Relaxed surfaces of CuLiBe4 (F-43m)

Miller indices refer to the conventional cell with roughly a = 6.0 Å. A slab's termination, or an adsorbate's site, needn't be the most stable one. Unless it was free, the lattice is the bulk crystal's, which may come from another functional.

A (111) slab (16 Be, 4 Cu and 4 Li atoms), relaxed in r2SCAN with the first 8 atoms held:
24
Lattice="4.2632 0 0 -2.1316 3.692 0 0 0 26.7546" pbc="T T F"
Be 2.132 1.231 10.997
Cu 0 2.461 11.421
Be 1.075 0.62 12.723
Be 3.189 0.62 12.723
Be 2.132 2.451 12.723
Li 0 2.461 14.032
Be 0 0 14.478
Cu 2.132 1.231 14.902
Li 2.132 1.231 6.875
Be 0 2.461 7.563
Cu 0 0 8.119
Be 2.132 0.005 9.226
Be 1.07 1.844 9.226
Be 3.193 1.844 9.226
Li 0 0 10.582
Be 0 1.22 16.191
Be -1.075 3.082 16.191
Be 1.075 3.082 16.191
Li 2.132 1.231 17.441
Be 0 2.461 17.933
Cu 0 0 18.366
Be 2.132 0.039 19.552
Be 1.099 1.827 19.552
Be 3.164 1.827 19.552

A (111) slab (32 Be, 8 Cu and 8 Li atoms), relaxed in r2SCAN with the first 20 atoms held:
48
Lattice="4.2632 0 0 0 7.3841 0 0 0 28.0635" pbc="T T F"
Cu 0 2.461 11.421
Cu 2.132 6.153 11.421
Be 1.075 0.62 12.723
Be 3.189 0.62 12.723
Be 2.132 2.451 12.723
Be 1.057 4.312 12.723
Be 3.206 4.312 12.723
Be 0 6.143 12.723
Li 0 2.461 14.032
Li 2.132 6.153 14.032
Be 0 0 14.478
Be 2.132 3.692 14.478
Cu 2.132 1.231 14.902
Cu 0 4.923 14.902
Be 0 1.221 16.204
Be 1.075 3.082 16.204
Be 3.189 3.082 16.204
Be 2.132 4.913 16.204
Be 1.057 6.774 16.204
Be 3.206 6.774 16.204
Li 2.132 1.241 6.931
Be 0 2.537 7.598
Be 2.132 6.107 7.59
Cu 0 0.001 8.142
Cu 2.132 3.681 8.221
Be 2.132 0.002 9.193
Be 1.071 1.847 9.21
Be 3.192 1.847 9.21
Be 1.059 5.525 9.229
Be 3.204 5.525 9.229
Be 0 3.698 9.266
Li 2.132 3.7 10.619
Li 0 7.375 10.576
Be 2.132 1.231 10.984
Be 0 4.926 10.998
Li 2.132 1.228 17.49
Li 0 4.922 17.493
Be 0 2.474 17.951
Be 2.132 6.144 17.956
Cu 0 7.382 18.349
Cu 2.132 3.689 18.374
Be 2.132 0.003 19.646
Be 1.088 1.826 19.608
Be 3.176 1.826 19.608
Be 0 3.717 19.63
Be 1.055 5.524 19.65
Be 3.208 5.524 19.65
Li 0 7.349 21.142

A (100) slab (20 Be, 5 Cu and 5 Li atoms), relaxed in r2SCAN with the first 12 atoms held:
30
Lattice="4.2632 0 0 0 4.2632 0 0 0 28.4652" pbc="T T F"
Cu 2.132 2.132 11.592
Be 0 1.075 12.352
Be 0 3.189 12.352
Li 2.132 0 13.099
Be 1.057 2.132 13.846
Be 3.206 2.132 13.846
Cu 0 0 14.606
Be 2.132 1.057 15.366
Be 2.132 3.206 15.366
Li 0 2.132 16.114
Be 1.075 0 16.861
Be 3.189 0 16.861
Li 2.132 0 6.912
Be 1.003 2.132 7.915
Be 3.26 2.132 7.915
Cu 0 0 8.625
Be 2.132 1.035 9.3
Be 2.132 3.228 9.3
Li 0 2.132 10.124
Be 1.077 0 10.83
Be 3.187 0 10.83
Cu 2.132 2.132 17.597
Be 0 1.081 18.381
Be 0 3.182 18.381
Li 2.132 0 19.059
Be 1.029 2.132 19.915
Be 3.234 2.132 19.915
Cu 0 0 20.545
Be 2.132 0.992 21.253
Be 2.132 3.271 21.253

A (311) slab (24 Be, 6 Cu and 6 Li atoms), relaxed in r2SCAN with the first 14 atoms held:
36
Lattice="4.2632 0 0 -2.1316 7.0697 0 0 0 24.3672" pbc="T T F"
Be 2.132 4.488 10.026
Cu 2.132 0.643 10.706
Be 1.075 2.895 10.927
Be 3.189 2.895 10.927
Be 2.132 6.432 10.942
Li 0 5.142 11.16
Be 0 1.275 11.844
Cu 2.132 4.499 12.523
Be -1.075 6.751 12.745
Be 1.075 6.751 12.745
Be 0 3.219 12.76
Li 2.132 1.928 12.978
Be 0 5.131 13.662
Cu 0 1.285 14.341
Cu 0 0.104 7.403
Be 1.005 2.224 7.407
Be 3.258 2.224 7.407
Li 2.132 4.499 7.416
Be 0 5.786 7.38
Be 2.132 0.63 8.125
Cu 0 3.871 8.876
Be 2.132 2.62 9.108
Be -1.066 6.086 9.115
Be 1.066 6.086 9.115
Li 0 1.315 9.44
Be 2.132 0.022 14.568
Be -1.041 3.508 14.595
Be 1.041 3.508 14.595
Li 2.132 5.781 14.744
Be 2.132 1.912 15.481
Cu 0 5.165 16.096
Be 1.062 0.301 16.373
Be 3.201 0.301 16.373
Be 2.132 3.9 16.356
Li 0 2.589 16.977
Be 2.132 5.76 17.135

A (211) slab (36 Be, 9 Cu and 9 Li atoms), relaxed in r2SCAN with the first 22 atoms held:
54
Lattice="4.2632 0 0 0 10.4426 0 0 0 25.2161" pbc="T T F"
Li 0 0.87 10.762
Be 2.132 2.179 10.772
Cu 0 3.481 10.762
Be 0 7.386 10.762
Be 1.057 5.66 11.372
Be 3.206 5.66 11.372
Cu 2.132 0 11.993
Be 2.132 3.905 11.993
Li 2.132 7.832 11.993
Be 0 9.141 12.003
Be 1.075 2.179 12.603
Be 3.189 2.179 12.603
Be 0 0.424 13.223
Li 0 4.351 13.223
Be 2.132 5.66 13.234
Cu 0 6.962 13.223
Be 1.057 9.141 13.834
Be 3.206 9.141 13.834
Li 2.132 0.87 14.454
Be 0 2.179 14.464
Cu 2.132 3.481 14.454
Be 2.132 7.386 14.454
Li 2.132 0.718 6.926
Be 0 2.093 7.187
Cu 2.132 3.508 7.414
Be 1.127 5.601 7.79
Be 3.136 5.601 7.79
Li 0 7.881 8.118
Be 0 3.903 8.198
Be 2.132 9.113 8.34
Cu 0 0.035 8.457
Be 1.071 2.138 8.914
Be 3.192 2.138 8.914
Be 2.132 0.4 9.522
Be 0 5.706 9.531
Cu 2.132 6.977 9.53
Li 2.132 4.359 9.633
Be 1.06 9.115 10.131
Be 3.203 9.115 10.131
Be 1.09 5.6 15.08
Be 3.173 5.6 15.08
Li 0 7.812 15.609
Cu 0 0.011 15.699
Be 0 3.882 15.687
Be 2.132 9.15 15.682
Be 1.078 2.154 16.274
Be 3.186 2.154 16.274
Be 2.132 0.437 16.814
Be 0 5.682 16.887
Cu 2.132 6.955 16.853
Li 2.132 4.279 17.302
Be 1.04 9.066 17.45
Be 3.223 9.066 17.45
Be 0 7.37 17.981
